Relaxed structures from a DFT study of Cl substituting for Si at the Σ9 (221)[1-10] symmetric tilt grain boundary in fluorite CoSi2

They can include metastable forms and reference structures, such as a clean host or a free molecule. Learned potentials proposed many of the starting structures, and made any amorphous part.

A periodic cell (ClCo84Si167), relaxed in r2SCAN with the first 42 atoms held:
252
Lattice="11.276 0 0 0 11.276 0 0 0 24.9794" pbc="T T T"
Si 0.94 6.16 0.242
Si 4.698 6.16 0.242
Si 8.457 6.16 0.242
Co 2.819 4.987 0.597
Co 6.578 4.987 0.597
Co 10.336 4.987 0.597
Si 0.94 3.656 0.816
Si 4.698 3.656 0.816
Si 8.457 3.656 0.816
Si 2.819 9.243 1.074
Si 6.578 9.243 1.074
Si 10.336 9.243 1.074
Co 0.94 8.095 1.354
Co 4.698 8.095 1.354
Co 8.457 8.095 1.354
Si 2.819 6.859 1.876
Si 6.578 6.859 1.876
Si 10.336 6.859 1.876
Si 0.94 1.265 1.994
Si 4.698 1.265 1.994
Si 8.457 1.265 1.994
Si 0.94 6.903 22.986
Si 4.698 6.903 22.986
Si 8.457 6.903 22.986
Si 2.819 1.221 23.104
Si 6.578 1.221 23.104
Si 10.336 1.221 23.104
Co 0.94 2.457 23.626
Co 4.698 2.457 23.626
Co 8.457 2.457 23.626
Si 2.819 3.605 23.905
Si 6.578 3.605 23.905
Si 10.336 3.605 23.905
Si 0.94 9.294 24.164
Si 4.698 9.294 24.164
Si 8.457 9.294 24.164
Co 2.819 10.625 24.382
Co 6.578 10.625 24.382
Co 10.336 10.625 24.382
Si 0.94 0.522 24.738
Si 4.698 0.522 24.738
Si 8.457 0.522 24.738
Co 2.82 0.003 2.095
Co 6.578 0.005 2.102
Co 10.337 0.003 2.097
Si 6.578 4.386 2.748
Si 0.941 9.985 2.719
Si 4.7 9.982 2.711
Si 8.456 9.983 2.711
Si 2.823 4.393 2.751
Si 10.335 4.394 2.752
Co 0.941 3.145 3.098
Co 4.7 3.141 3.106
Co 8.457 3.142 3.106
Si 2.82 1.879 3.554
Si 6.579 1.876 3.57
Si 10.338 1.879 3.554
Si 0.941 7.514 3.622
Si 4.703 7.497 3.613
Si 8.454 7.498 3.614
Co 2.82 6.279 4.077
Co 6.579 6.261 4.077
Co 10.337 6.28 4.078
Si 2.828 10.662 4.397
Si 6.58 10.662 4.398
Si 10.333 10.663 4.399
Si 0.941 5.015 4.488
Si 4.697 5.005 4.507
Si 8.462 5.005 4.508
Co 0.943 9.433 4.901
Co 4.705 9.409 4.877
Co 8.456 9.41 4.878
Si 0.944 2.538 5.338
Si 4.708 2.532 5.349
Si 8.456 2.533 5.349
Si 6.582 8.144 5.389
Si 2.822 8.166 5.395
Si 10.34 8.166 5.396
Co 2.83 1.266 5.73
Co 10.336 1.267 5.73
Co 6.583 1.264 5.76
Si 0.945 0.026 6.227
Si 4.724 11.271 6.202
Si 8.445 11.272 6.203
Si 6.583 5.621 6.275
Si 2.829 5.663 6.274
Si 10.336 5.663 6.274
Co 0.945 4.404 6.705
Co 4.688 4.372 6.737
Co 8.479 4.372 6.738
Si 2.811 3.11 7.123
Si 6.584 3.116 7.133
Si 10.357 3.11 7.123
Si 0.946 8.82 7.127
Si 4.716 8.757 7.093
Si 8.452 8.757 7.093
Co 2.822 7.542 7.621
Co 6.585 7.49 7.609
Co 10.346 7.542 7.622
Si 2.937 0.59 7.875
Si 10.236 0.591 7.876
Si 6.586 0.635 7.985
Si 0.947 6.307 8.06
Si 4.696 6.254 8.078
Si 8.474 6.254 8.079
Co 4.733 10.624 8.418
Co 8.44 10.624 8.418
Co 0.948 10.694 8.46
Si 4.681 3.742 8.92
Si 8.491 3.742 8.921
Si 0.947 3.928 8.879
Si 2.835 9.433 8.913
Si 6.588 9.388 8.898
Si 10.339 9.433 8.913
Co 2.789 2.475 9.376
Co 6.586 2.498 9.382
Co 10.385 2.475 9.375
Si 4.708 1.244 9.73
Si 8.466 1.244 9.731
Cl 0.95 1.261 9.718
Si 6.587 6.922 9.782
Si 2.831 6.951 9.785
Si 10.341 6.951 9.786
Co 4.691 5.624 10.366
Co 8.479 5.623 10.368
Co 0.947 5.678 10.368
Si 2.81 4.372 10.495
Si 6.585 4.384 10.482
Si 10.361 4.371 10.495
Si 4.715 10.054 10.633
Si 8.462 10.055 10.632
Si 0.951 9.958 10.685
Co 2.844 8.819 11.191
Co 6.589 8.813 11.166
Co 10.335 8.82 11.19
Si 4.718 7.65 11.434
Si 8.46 7.651 11.434
Si 0.951 7.654 11.466
Si 6.588 2.007 11.699
Co 0.95 0.745 11.805
Si 2.903 2.116 11.816
Si 10.274 2.116 11.817
Co 4.699 0.677 11.887
Co 8.478 0.677 11.888
Si 2.802 10.8 12.246
Si 10.375 10.8 12.246
Si 6.589 10.773 12.252
Si 6.595 5.067 12.738
Si 2.84 5.064 12.751
Si 10.348 5.064 12.751
Co 0.955 6.237 13.097
Co 4.715 6.243 13.087
Co 8.472 6.244 13.088
Si 2.836 7.564 13.325
Si 6.591 7.574 13.32
Si 10.347 7.565 13.325
Si 0.953 2.033 13.572
Si 4.717 2.012 13.611
Si 8.467 2.012 13.612
Co 2.835 3.169 13.93
Co 6.591 3.156 13.881
Co 10.347 3.17 13.931
Si 0.953 4.398 14.413
Si 4.719 4.397 14.398
Si 8.462 4.397 14.398
Si 2.839 9.967 14.449
Si 10.344 9.968 14.449
Si 6.591 9.981 14.469
Co 0.953 11.241 14.503
Co 4.708 11.245 14.598
Co 8.473 11.244 14.598
Si 2.825 1.253 15.22
Si 6.59 1.259 15.224
Si 10.355 1.253 15.22
Si 0.953 6.865 15.247
Si 4.712 6.87 15.238
Si 8.471 6.871 15.239
Co 2.831 8.121 15.601
Co 6.59 8.119 15.601
Co 10.35 8.121 15.601
Si 0.952 9.393 16.044
Si 6.59 3.765 16.133
Si 4.71 9.384 16.066
Si 8.469 9.384 16.066
Si 2.83 3.772 16.157
Si 10.349 3.772 16.157
Co 0.951 5.005 16.602
Co 4.713 5.002 16.587
Co 8.464 5.002 16.587
Si 0.95 0.589 16.885
Si 4.707 0.592 16.908
Si 8.469 0.592 16.908
Si 2.832 6.266 17.004
Si 6.588 6.265 17.006
Si 10.343 6.266 17.004
Co 2.822 1.834 17.383
Co 6.587 1.842 17.384
Co 10.351 1.834 17.383
Si 2.828 8.737 17.844
Si 6.586 8.737 17.846
Si 10.345 8.737 17.844
Si 0.948 3.104 17.894
Si 4.705 3.103 17.887
Si 8.467 3.103 17.887
Co 0.947 10.005 18.238
Co 4.705 10.001 18.256
Co 8.465 10.001 18.256
Si 2.825 11.25 18.721
Si 10.343 11.25 18.721
Si 6.584 11.252 18.72
Si 0.947 5.642 18.782
Si 4.706 5.638 18.774
Si 8.463 5.639 18.774
Co 2.826 6.892 19.226
Co 6.584 6.891 19.227
Co 10.342 6.892 19.226
Si 2.823 2.504 19.597
Si 6.583 2.505 19.597
Si 10.342 2.504 19.597
Si 0.945 8.159 19.623
Si 4.704 8.155 19.63
Si 8.461 8.155 19.63
Co 0.944 3.766 20.103
Co 4.702 3.764 20.099
Co 8.463 3.764 20.099
Si 0.943 10.633 20.471
Si 4.702 10.634 20.479
Si 8.46 10.634 20.479
Si 2.823 5.017 20.574
Si 6.581 5.016 20.572
Si 10.339 5.017 20.575
Co 2.821 0.62 20.91
Co 6.58 0.621 20.909
Co 10.339 0.62 20.91
Si 0.941 1.852 21.369
Si 4.699 1.852 21.368
Si 8.459 1.852 21.368
Si 2.822 7.508 21.41
Si 6.58 7.507 21.41
Si 10.338 7.508 21.41
Co 0.941 8.772 21.869
Co 4.7 8.773 21.872
Co 8.458 8.773 21.872
Si 2.819 10.017 22.235
Si 6.578 10.017 22.236
Si 10.337 10.016 22.235
Si 0.941 4.344 22.267
Si 4.7 4.342 22.265
Si 8.459 4.342 22.265
Co 2.82 5.64 22.876
Co 6.579 5.639 22.875
Co 10.337 5.64 22.877

A periodic cell (ClCo84Si167), relaxed in r2SCAN with the first 42 atoms held:
252
Lattice="11.276 0 0 0 11.276 0 0 0 24.9794" pbc="T T T"
Si 0.94 6.16 0.242
Si 4.698 6.16 0.242
Si 8.457 6.16 0.242
Co 2.819 4.987 0.597
Co 6.578 4.987 0.597
Co 10.336 4.987 0.597
Si 0.94 3.656 0.816
Si 4.698 3.656 0.816
Si 8.457 3.656 0.816
Si 2.819 9.243 1.074
Si 6.578 9.243 1.074
Si 10.336 9.243 1.074
Co 0.94 8.095 1.354
Co 4.698 8.095 1.354
Co 8.457 8.095 1.354
Si 2.819 6.859 1.876
Si 6.578 6.859 1.876
Si 10.336 6.859 1.876
Si 0.94 1.265 1.994
Si 4.698 1.265 1.994
Si 8.457 1.265 1.994
Si 0.94 6.903 22.986
Si 4.698 6.903 22.986
Si 8.457 6.903 22.986
Si 2.819 1.221 23.104
Si 6.578 1.221 23.104
Si 10.336 1.221 23.104
Co 0.94 2.457 23.626
Co 4.698 2.457 23.626
Co 8.457 2.457 23.626
Si 2.819 3.605 23.905
Si 6.578 3.605 23.905
Si 10.336 3.605 23.905
Si 0.94 9.294 24.164
Si 4.698 9.294 24.164
Si 8.457 9.294 24.164
Co 2.819 10.625 24.382
Co 6.578 10.625 24.382
Co 10.336 10.625 24.382
Si 0.94 0.522 24.738
Si 4.698 0.522 24.738
Si 8.457 0.522 24.738
Co 2.82 0.005 2.1
Co 6.578 0.005 2.097
Co 10.337 0.005 2.099
Si 2.819 4.38 2.746
Si 6.578 4.381 2.746
Si 10.336 4.38 2.745
Si 0.94 9.985 2.708
Si 4.699 9.985 2.71
Si 8.457 9.986 2.71
Co 0.94 3.133 3.108
Co 4.7 3.133 3.11
Co 8.457 3.133 3.11
Si 2.821 1.871 3.575
Si 6.579 1.868 3.576
Si 10.337 1.871 3.574
Si 0.941 7.496 3.609
Si 4.699 7.5 3.611
Si 8.457 7.5 3.611
Co 2.822 6.264 4.069
Co 6.579 6.266 4.07
Co 10.335 6.265 4.069
Si 2.823 10.665 4.406
Si 6.58 10.661 4.403
Si 10.338 10.666 4.406
Si 0.941 5.002 4.49
Si 4.701 4.998 4.495
Si 8.456 4.998 4.495
Co 0.943 9.413 4.87
Co 4.702 9.417 4.875
Co 8.459 9.418 4.876
Si 0.944 2.522 5.353
Si 4.708 2.515 5.354
Si 8.455 2.516 5.354
Si 2.825 8.159 5.363
Si 6.581 8.156 5.374
Si 10.337 8.159 5.364
Co 6.582 1.242 5.765
Co 2.826 1.259 5.766
Co 10.338 1.26 5.766
Si 0.944 0.008 6.2
Si 4.7 11.273 6.232
Si 8.465 11.274 6.233
Si 2.83 5.621 6.254
Si 6.582 5.627 6.252
Si 10.334 5.622 6.254
Co 0.944 4.377 6.715
Co 4.709 4.366 6.72
Co 8.455 4.367 6.721
Si 2.824 3.116 7.13
Si 6.584 3.092 7.134
Si 10.341 3.116 7.131
Si 0.946 8.768 7.081
Si 4.713 8.774 7.086
Si 8.454 8.774 7.086
Co 2.841 7.507 7.571
Co 6.584 7.512 7.589
Co 10.328 7.508 7.571
Si 6.586 0.606 7.99
Si 2.834 0.653 7.995
Si 10.339 0.653 7.995
Si 4.742 6.239 8.032
Si 8.43 6.24 8.032
Si 0.946 6.274 8.009
Co 4.691 10.633 8.436
Co 8.483 10.633 8.436
Co 0.949 10.662 8.386
Si 0.947 3.797 8.909
Si 4.716 3.753 8.913
Si 8.455 3.753 8.913
Si 2.815 9.405 8.861
Si 6.588 9.414 8.88
Si 10.361 9.406 8.861
Co 2.826 2.533 9.395
Co 6.587 2.456 9.377
Co 10.346 2.533 9.396
Si 0.949 1.29 9.723
Si 2.977 6.876 9.676
Si 10.197 6.875 9.677
Si 4.692 1.24 9.758
Si 8.482 1.24 9.759
Si 6.586 6.938 9.758
Co 0.946 5.716 10.255
Co 4.761 5.626 10.379
Co 8.409 5.626 10.378
Si 6.586 4.317 10.488
Si 2.825 4.423 10.496
Si 10.345 4.423 10.497
Si 4.671 10.016 10.63
Si 8.507 10.016 10.631
Si 0.951 10.204 10.557
Co 2.768 8.764 11.123
Co 6.589 8.811 11.136
Co 10.412 8.764 11.122
Cl 0.951 7.615 11.35
Si 4.703 7.654 11.43
Si 8.476 7.654 11.429
Si 6.589 1.936 11.679
Si 2.835 1.998 11.686
Si 10.342 1.998 11.685
Co 4.682 0.615 11.906
Co 8.494 0.615 11.907
Co 0.95 0.695 11.894
Si 6.587 10.74 12.247
Si 2.791 10.722 12.257
Si 10.385 10.722 12.257
Si 2.872 5.092 12.742
Si 6.598 5.068 12.708
Si 10.324 5.091 12.743
Co 0.958 6.353 13.047
Co 4.758 6.263 13.101
Co 8.436 6.263 13.099
Si 6.595 7.618 13.312
Si 2.95 7.551 13.434
Si 10.239 7.551 13.436
Si 0.956 2.045 13.588
Si 4.699 2.01 13.574
Si 8.49 2.01 13.575
Co 6.594 3.141 13.839
Co 2.831 3.189 13.877
Co 10.358 3.189 13.879
Si 0.956 4.458 14.344
Si 4.731 4.392 14.376
Si 8.456 4.392 14.375
Si 2.836 9.999 14.492
Si 6.595 10.003 14.486
Si 10.352 10 14.492
Co 0.956 11.26 14.571
Co 4.711 11.258 14.617
Co 8.476 11.259 14.618
Si 2.832 1.283 15.213
Si 6.593 1.275 15.218
Si 10.354 1.284 15.214
Si 0.956 6.892 15.243
Si 4.725 6.879 15.261
Si 8.464 6.879 15.259
Co 2.837 8.133 15.634
Co 6.593 8.132 15.608
Co 10.35 8.134 15.635
Si 2.831 3.778 16.119
Si 6.592 3.76 16.11
Si 10.354 3.778 16.12
Si 0.955 9.402 16.074
Si 4.718 9.398 16.082
Si 8.466 9.398 16.082
Co 0.953 5.016 16.554
Co 4.715 4.997 16.569
Co 8.468 4.997 16.569
Si 0.953 0.609 16.9
Si 4.71 0.608 16.913
Si 8.471 0.608 16.913
Si 2.837 6.261 17.01
Si 6.59 6.263 17.008
Si 10.344 6.26 17.01
Co 2.827 1.858 17.38
Co 6.589 1.855 17.383
Co 10.352 1.859 17.381
Si 0.951 3.127 17.88
Si 4.709 3.114 17.885
Si 8.468 3.115 17.885
Si 2.83 8.749 17.868
Si 6.589 8.746 17.855
Si 10.347 8.749 17.868
Co 0.949 10.018 18.259
Co 4.709 10.013 18.265
Co 8.465 10.013 18.266
Si 2.829 11.267 18.719
Si 6.586 11.265 18.721
Si 10.344 11.267 18.719
Si 0.949 5.639 18.757
Si 4.709 5.637 18.764
Si 8.465 5.636 18.764
Co 2.829 6.891 19.225
Co 6.586 6.893 19.223
Co 10.344 6.891 19.225
Si 2.824 2.513 19.596
Si 6.585 2.512 19.596
Si 10.345 2.513 19.596
Si 0.947 8.16 19.629
Si 4.706 8.159 19.632
Si 8.463 8.158 19.632
Co 0.946 3.774 20.097
Co 4.704 3.77 20.099
Co 8.463 3.77 20.099
Si 0.944 10.639 20.482
Si 4.702 10.64 20.484
Si 8.461 10.64 20.484
Si 2.824 5.021 20.575
Si 6.582 5.02 20.572
Si 10.341 5.021 20.575
Co 2.821 0.627 20.91
Co 6.581 0.627 20.911
Co 10.34 0.627 20.91
Si 0.942 1.86 21.366
Si 4.7 1.858 21.368
Si 8.46 1.858 21.368
Si 2.822 7.507 21.41
Si 6.58 7.508 21.409
Si 10.339 7.507 21.41
Co 0.942 8.773 21.872
Co 4.7 8.773 21.873
Co 8.459 8.773 21.873
Si 2.82 10.019 22.234
Si 6.579 10.019 22.235
Si 10.338 10.019 22.234
Si 0.942 4.346 22.265
Si 4.7 4.345 22.265
Si 8.459 4.345 22.265
Co 2.82 5.641 22.88
Co 6.579 5.64 22.877
Co 10.337 5.641 22.88

A periodic cell (ClCo84Si167), relaxed in r2SCAN with the first 42 atoms held:
252
Lattice="11.276 0 0 0 11.276 0 0 0 24.9794" pbc="T T T"
Si 0.94 6.16 0.242
Si 4.698 6.16 0.242
Si 8.457 6.16 0.242
Co 2.819 4.987 0.597
Co 6.578 4.987 0.597
Co 10.336 4.987 0.597
Si 0.94 3.656 0.816
Si 4.698 3.656 0.816
Si 8.457 3.656 0.816
Si 2.819 9.243 1.074
Si 6.578 9.243 1.074
Si 10.336 9.243 1.074
Co 0.94 8.095 1.354
Co 4.698 8.095 1.354
Co 8.457 8.095 1.354
Si 2.819 6.859 1.876
Si 6.578 6.859 1.876
Si 10.336 6.859 1.876
Si 0.94 1.265 1.994
Si 4.698 1.265 1.994
Si 8.457 1.265 1.994
Si 0.94 6.903 22.986
Si 4.698 6.903 22.986
Si 8.457 6.903 22.986
Si 2.819 1.221 23.104
Si 6.578 1.221 23.104
Si 10.336 1.221 23.104
Co 0.94 2.457 23.626
Co 4.698 2.457 23.626
Co 8.457 2.457 23.626
Si 2.819 3.605 23.905
Si 6.578 3.605 23.905
Si 10.336 3.605 23.905
Si 0.94 9.294 24.164
Si 4.698 9.294 24.164
Si 8.457 9.294 24.164
Co 2.819 10.625 24.382
Co 6.578 10.625 24.382
Co 10.336 10.625 24.382
Si 0.94 0.522 24.738
Si 4.698 0.522 24.738
Si 8.457 0.522 24.738
Co 2.82 -0.001 2.108
Co 6.576 -0.001 2.113
Co 10.341 -0.001 2.111
Si 6.58 4.384 2.746
Si 10.337 4.384 2.746
Si 0.943 9.976 2.728
Si 4.697 9.976 2.728
Si 8.458 9.985 2.712
Si 2.82 4.392 2.752
Co 0.942 3.137 3.101
Co 4.699 3.138 3.102
Co 8.458 3.137 3.11
Si 2.821 1.872 3.564
Si 6.579 1.873 3.569
Si 10.338 1.873 3.569
Si 0.943 7.498 3.615
Si 4.698 7.498 3.616
Si 8.459 7.502 3.611
Co 2.82 6.273 4.095
Co 6.58 6.268 4.071
Co 10.337 6.268 4.07
Si 2.822 10.651 4.41
Si 6.574 10.657 4.415
Si 10.347 10.657 4.414
Si 0.939 5.001 4.487
Si 4.702 5.002 4.488
Si 8.458 5.001 4.497
Co 0.953 9.395 4.907
Co 4.692 9.395 4.907
Co 8.46 9.417 4.876
Si 0.945 2.513 5.339
Si 4.702 2.514 5.339
Si 8.462 2.531 5.356
Si 2.824 8.131 5.442
Si 6.588 8.154 5.382
Si 10.333 8.153 5.382
Co 2.825 1.25 5.745
Co 6.584 1.262 5.757
Co 10.34 1.262 5.757
Si 0.942 0.01 6.211
Si 4.709 0.01 6.211
Si 8.463 0.013 6.203
Si 2.824 5.628 6.286
Si 6.597 5.631 6.257
Si 10.328 5.632 6.258
Co 0.943 4.357 6.699
Co 4.707 4.358 6.7
Co 8.463 4.381 6.734
Si 2.827 3.102 7.117
Si 6.587 3.115 7.13
Si 10.341 3.115 7.13
Si 0.937 8.761 7.123
Si 4.715 8.76 7.123
Si 8.464 8.798 7.095
Co 6.614 7.516 7.601
Co 10.316 7.517 7.601
Co 2.826 7.487 7.681
Si 2.829 0.635 7.961
Si 6.59 0.666 7.987
Si 10.344 0.666 7.988
Si 0.853 6.218 7.979
Si 4.803 6.218 7.98
Si 8.466 6.25 8.091
Co 0.927 10.667 8.408
Co 4.732 10.667 8.407
Co 8.468 10.692 8.401
Si 2.83 9.535 8.823
Si 0.976 3.775 8.905
Si 4.679 3.774 8.905
Si 8.466 3.786 8.932
Si 6.61 9.434 8.866
Si 10.326 9.434 8.866
Co 2.829 2.452 9.355
Co 6.57 2.536 9.388
Co 10.364 2.537 9.389
Si 8.467 1.296 9.73
Si 0.939 1.251 9.756
Si 4.719 1.251 9.756
Cl 2.828 6.909 9.827
Si 6.586 6.952 9.779
Si 10.348 6.952 9.779
Co 0.944 5.64 10.353
Co 4.713 5.638 10.355
Co 8.466 5.65 10.419
Si 6.561 4.412 10.501
Si 10.372 4.412 10.501
Si 2.829 4.219 10.583
Si 0.944 10.043 10.597
Si 4.718 10.043 10.597
Si 8.469 10.111 10.598
Co 2.833 8.772 11.096
Co 6.637 8.869 11.127
Co 10.303 8.869 11.127
Si 8.47 7.688 11.433
Si 0.831 7.736 11.503
Si 4.833 7.735 11.503
Si 2.83 1.915 11.671
Si 6.56 1.997 11.677
Si 10.377 1.997 11.678
Co 0.957 0.609 11.902
Co 4.704 0.609 11.901
Co 8.468 0.71 11.881
Si 2.831 10.671 12.228
Si 6.625 10.78 12.263
Si 10.312 10.78 12.263
Si 2.836 5.132 12.718
Si 6.621 5.124 12.748
Si 10.327 5.124 12.749
Co 0.959 6.287 13.071
Co 4.71 6.287 13.072
Co 8.473 6.313 13.117
Si 2.833 7.629 13.301
Si 6.604 7.634 13.317
Si 10.338 7.634 13.318
Si 0.947 2.021 13.558
Si 4.721 2.022 13.557
Si 8.472 2.056 13.572
Co 2.833 3.173 13.812
Co 6.588 3.19 13.854
Co 10.355 3.19 13.855
Si 0.961 4.417 14.357
Si 4.704 4.416 14.357
Si 8.47 4.424 14.377
Si 2.833 10.037 14.497
Si 6.591 10.018 14.492
Si 10.351 10.019 14.492
Co 0.943 0.006 14.623
Co 4.721 0.006 14.622
Co 8.47 0.007 14.57
Si 2.831 1.296 15.205
Si 6.591 1.301 15.212
Si 10.347 1.301 15.212
Si 0.953 6.893 15.231
Si 4.712 6.893 15.231
Si 8.47 6.898 15.267
Co 2.831 8.144 15.589
Co 6.588 8.144 15.603
Co 10.351 8.144 15.604
Si 2.831 3.776 16.087
Si 6.589 3.783 16.111
Si 10.35 3.783 16.111
Si 0.954 9.407 16.071
Si 4.707 9.407 16.071
Si 8.468 9.413 16.063
Co 0.956 5.011 16.556
Co 4.705 5.011 16.555
Co 8.469 5.012 16.573
Si 0.949 0.619 16.912
Si 4.71 0.619 16.911
Si 8.468 0.617 16.899
Si 2.83 6.278 16.987
Si 6.584 6.275 16.996
Si 10.352 6.275 16.995
Co 2.829 1.872 17.372
Co 6.591 1.868 17.379
Co 10.342 1.868 17.379
Si 2.828 8.752 17.843
Si 6.585 8.752 17.849
Si 10.347 8.752 17.85
Si 0.948 3.128 17.877
Si 4.708 3.128 17.877
Si 8.466 3.128 17.886
Co 0.949 10.018 18.258
Co 4.705 10.018 18.258
Co 8.465 10.02 18.25
Si 2.826 0.001 18.712
Si 6.584 11.273 18.714
Si 10.344 11.273 18.714
Si 0.948 5.643 18.754
Si 4.705 5.642 18.754
Si 8.465 5.645 18.764
Co 2.826 6.898 19.213
Co 6.583 6.898 19.218
Co 10.345 6.898 19.217
Si 2.825 2.515 19.59
Si 6.583 2.516 19.594
Si 10.341 2.516 19.594
Si 0.947 8.165 19.625
Si 4.702 8.165 19.625
Si 8.463 8.166 19.623
Co 0.944 3.776 20.095
Co 4.704 3.776 20.095
Co 8.462 3.777 20.1
Si 0.944 10.642 20.479
Si 4.701 10.642 20.479
Si 8.46 10.641 20.476
Si 2.823 5.026 20.567
Si 6.581 5.026 20.57
Si 10.34 5.026 20.569
Co 2.822 0.631 20.907
Co 6.58 0.629 20.908
Co 10.339 0.629 20.908
Si 0.942 1.861 21.364
Si 4.7 1.861 21.364
Si 8.459 1.861 21.366
Si 2.821 7.509 21.403
Si 6.58 7.51 21.406
Si 10.339 7.51 21.406
Co 0.942 8.774 21.871
Co 4.699 8.774 21.871
Co 8.459 8.774 21.869
Si 2.82 10.023 22.232
Si 6.578 10.021 22.232
Si 10.337 10.021 22.232
Si 0.941 4.345 22.262
Si 4.7 4.345 22.263
Si 8.458 4.346 22.265
Co 2.82 5.64 22.875
Co 6.578 5.641 22.877
Co 10.337 5.641 22.877
